Relaxed surfaces of CrMo2P12B6 (P-62m)

Miller indices refer to the conventional cell with roughly a = 5.6 Å, c = 10.2 Å. A slab's termination, or an adsorbate's site, needn't be the most stable one. Unless it was free, the lattice is the bulk crystal's, which may come from another functional.

A (0001) slab (6 B, 1 Cr, 2 Mo and 12 P atoms), relaxed in r2SCAN:
21
Lattice="5.6088 0 0 -2.8044 4.8574 0 0 0 22.6364" pbc="T T F"
P 0 0 7.241
P 2.804 1.619 7.331
P 0 3.238 7.331
B 1.854 0 7.82
B -0.927 1.606 7.82
B 1.877 3.252 7.82
P 1.788 0 9.855
P -0.894 1.549 9.855
P 1.91 3.309 9.855
Cr 0 0 11.318
Mo 2.804 1.619 11.318
Mo 0 3.238 11.318
P 1.788 0 12.781
P -0.894 1.549 12.781
P 1.91 3.309 12.781
B 1.854 0 14.817
B -0.927 1.606 14.817
B 1.877 3.252 14.817
P 2.804 1.619 15.305
P 0 3.238 15.305
P 0 0 15.395

A (11-23) slab (30 B, 5 Cr, 10 Mo and 60 P atoms), relaxed in r2SCAN with the first 36 atoms held:
105
Lattice="9.7148 0 0 4.8574 13.2713 0 0 0 25.4128" pbc="T T F"
P 1.557 3.834 10.736
P 8.158 3.834 10.736
B 3.25 0.563 11.644
B 6.465 0.563 11.644
B 9.715 0.577 11.628
B 6.465 9.377 11.616
B 9.715 9.39 11.6
B 12.965 9.377 11.616
P 6.477 12.774 11.974
P 9.715 12.76 11.963
P 12.953 12.774 11.974
Mo 3.238 4.382 12.348
Mo 6.477 4.382 12.348
Cr 9.715 4.382 12.348
P 4.857 6.138 12.485
P 8.158 6.069 12.569
P 11.272 6.069 12.569
P 4.857 9.275 12.732
P 8.096 9.261 12.721
P 11.334 9.261 12.721
P 9.715 2.125 12.822
P 3.301 2.057 12.905
P 6.414 2.057 12.905
B 4.857 7.613 13.769
B 8.108 7.599 13.785
B 11.322 7.599 13.785
B 6.465 12.057 13.813
B 9.715 12.07 13.797
B 12.965 12.057 13.813
P 4.857 10.982 14.132
P 8.096 10.996 14.143
P 11.334 10.996 14.143
Mo 1.619 2.604 14.516
Cr 4.857 2.604 14.516
Mo 8.096 2.604 14.516
P 9.715 4.36 14.654
P 4.857 2.826 7.516
P 1.607 2.87 7.548
P 8.108 2.87 7.548
B 3.248 3.859 7.728
B 6.466 3.859 7.728
B 9.715 3.924 7.715
Mo 3.253 7.949 8.151
Mo 6.462 7.949 8.151
Cr 9.715 7.987 8.235
P 9.715 5.72 8.274
P 8.15 9.521 8.345
P 11.28 9.521 8.345
P 4.857 9.604 8.276
P 4.857 12.809 8.287
P 8.487 12.821 8.358
P 10.943 12.821 8.358
P 3.305 5.576 8.477
P 6.41 5.576 8.477
B 4.857 11.217 9.413
B 8.147 11.18 9.438
B 11.282 11.18 9.438
B 1.608 2.26 9.452
B 4.857 2.33 9.463
B 8.107 2.26 9.452
P 9.715 1.15 9.756
P 3.268 1.217 9.802
P 6.447 1.217 9.802
Cr 4.857 6.186 10.137
Mo 8.113 6.171 10.132
Mo 11.316 6.171 10.132
P 3.29 7.851 10.436
P 6.424 7.851 10.436
P 9.715 7.923 10.402
P 6.487 11.055 10.524
P 12.943 11.055 10.524
P 4.857 3.915 10.625
P 9.715 11.021 10.58
P 3.265 4.412 14.777
P 6.45 4.412 14.777
P 4.857 0.361 14.909
P 9.715 7.543 14.888
P 3.239 7.619 14.901
P 6.476 7.619 14.901
P 1.593 0.271 14.995
P 8.121 0.271 14.995
B 9.715 5.913 15.927
B 3.243 6.036 15.995
B 6.472 6.036 15.995
B 8.143 10.227 15.965
B 11.287 10.227 15.965
B 4.857 10.303 15.974
B 4.857 4.096 16.079
B 1.631 4.054 16.244
B 8.084 4.054 16.244
P 9.715 9.109 16.39
P 6.49 9.244 16.439
P 12.939 9.244 16.439
Cr 9.715 0.691 16.518
Mo 3.277 0.719 16.603
Mo 6.438 0.719 16.603
P 4.857 2.411 17.017
P 1.547 2.332 17.095
P 8.167 2.332 17.095
P 4.857 5.734 17.135
P 8.1 5.748 17.117
P 11.329 5.748 17.117
P 4.857 11.938 17.092
P 8.622 11.725 17.18
P 10.807 11.725 17.18

A (11-20) slab (24 B, 4 Cr, 8 Mo and 48 P atoms), relaxed in r2SCAN with the first 42 atoms held:
84
Lattice="9.7148 0 0 0 10.2638 0 0 0 24" pbc="T T F"
P 4.857 1.445 10.094
P 4.857 8.819 10.094
P 1.557 1.445 10.202
P 8.158 1.445 10.202
B 1.607 3.399 10.173
B 4.857 3.399 10.153
B 8.108 3.399 10.173
B 1.607 6.864 10.173
B 4.857 6.864 10.153
B 8.108 6.864 10.173
P 1.557 8.819 10.202
P 8.158 8.819 10.202
Cr 0 0 11.101
Mo 3.238 0 11.101
Mo 6.477 0 11.101
P 0 4.028 11.101
P 3.238 4.01 11.101
P 6.477 4.01 11.101
P 0 6.236 11.101
P 3.238 6.254 11.101
P 6.477 6.254 11.101
P 0 1.445 12.899
P 0 8.819 12.899
P 3.301 1.445 13.007
P 6.414 1.445 13.007
B 0 3.399 12.957
B 3.25 3.399 12.978
B 6.465 3.399 12.978
B 0 6.864 12.957
B 3.25 6.864 12.978
B 6.465 6.864 12.978
P 3.301 8.819 13.007
P 6.414 8.819 13.007
Mo 1.619 0 13.906
Cr 4.857 0 13.906
Mo 8.096 0 13.906
P 1.619 4.01 13.906
P 4.857 4.028 13.906
P 8.096 4.01 13.906
P 4.857 6.236 13.906
P 1.619 6.254 13.906
P 8.096 6.254 13.906
P 0 1.502 7.217
P 0 8.762 7.217
P 3.305 1.467 7.393
P 6.41 1.467 7.393
P 3.305 8.797 7.393
P 6.41 8.797 7.393
B 0 3.263 7.631
B 3.251 3.257 7.632
B 6.464 3.257 7.632
B 0 7.001 7.631
B 3.251 7.007 7.632
B 6.464 7.007 7.632
Mo 1.607 0 8.235
Mo 8.108 0 8.235
Cr 4.857 0 8.282
P 1.627 4.003 8.276
P 4.857 4.02 8.27
P 8.088 4.003 8.276
P 4.857 6.243 8.27
P 1.627 6.26 8.276
P 8.088 6.26 8.276
P 4.857 1.498 15.711
P 4.857 8.766 15.711
P 1.582 1.537 15.817
P 8.133 1.537 15.817
B 1.617 3.479 15.781
B 4.857 3.458 15.76
B 8.097 3.479 15.781
B 1.617 6.785 15.781
B 4.857 6.806 15.76
B 8.097 6.785 15.781
P 1.582 8.727 15.817
P 8.133 8.727 15.817
Cr 0 0 16.392
Mo 3.23 0 16.598
Mo 6.484 0 16.598
P 0 4.034 16.753
P 3.245 4.018 16.755
P 6.47 4.018 16.755
P 0 6.23 16.753
P 3.245 6.246 16.755
P 6.47 6.246 16.755

A (10-10) slab (18 B, 3 Cr, 6 Mo and 36 P atoms), relaxed in r2SCAN with the first 21 atoms held:
63
Lattice="5.6088 0 0 0 10.2638 0 0 0 27.5954" pbc="T T F"
Cr 2.804 0 12.147
P 4.602 1.445 12.147
B 4.66 3.399 12.147
P 2.804 4.028 12.147
P 2.804 6.236 12.147
B 4.66 6.864 12.147
P 4.602 8.819 12.147
P 1.906 1.445 13.704
P 1.906 8.819 13.704
Mo 0 0 13.767
B 1.877 3.399 13.755
P 0 4.01 13.767
P 0 6.254 13.767
B 1.877 6.864 13.755
Mo 2.804 0 15.386
P 4.71 1.445 15.448
B 4.681 3.399 15.398
P 2.804 4.01 15.386
P 2.804 6.254 15.386
B 4.681 6.864 15.398
P 4.71 8.819 15.448
P 1.797 1.465 7.221
P 5.506 4.019 7.176
P 5.506 6.245 7.176
P 1.797 8.799 7.221
B 1.563 3.246 7.649
B 1.563 7.017 7.649
Cr 0.119 0 7.849
P 4.587 1.602 8.791
P 4.587 8.662 8.791
Mo 2.853 0 8.927
B 4.651 3.509 8.881
P 2.764 4.028 8.918
P 2.764 6.235 8.918
B 4.651 6.754 8.881
Mo 5.595 0 10.45
P 5.588 4.018 10.534
P 5.588 6.246 10.534
P 1.904 1.444 10.601
B 1.856 3.41 10.555
B 1.856 6.853 10.555
P 1.904 8.82 10.601
Cr 5.601 0 17.05
P 1.819 1.443 17.034
B 1.855 3.409 16.994
P 5.607 4.032 16.998
P 5.607 6.232 16.998
B 1.855 6.855 16.994
P 1.819 8.821 17.034
Mo 2.86 0 18.65
P 4.7 1.496 18.562
B 4.69 3.439 18.62
P 2.808 4.014 18.621
P 2.808 6.249 18.621
B 4.69 6.825 18.62
P 4.7 8.768 18.562
B 1.608 3.24 19.902
B 1.608 7.024 19.902
Mo 5.481 0 20.195
P 5.539 4.01 20.319
P 5.539 6.254 20.319
P 1.821 1.446 20.361
P 1.821 8.817 20.361
